Relaxed crystal structures

Mn2GaC (P63/mmc), relaxed in PBE:
{"group": "P6_3/mmc", "cell": {"a": 2.891, "c": 12.27}, "sites": [["Mn", "4f", "1/3", "2/3", 0.0847], ["Ga", "2d", "1/3", "2/3", 0.75], ["C", "2a", 0, 0, 0]]}

Mn3AlC (Pm-3m), relaxed in PBE:
{"group": "Pm-3m", "cell": {"a": 3.799}, "sites": [["Al", "1a", 0, 0, 0], ["C", "1b", 0.5, 0.5, 0.5], ["Mn", "3c", 0, 0.5, 0.5]]}
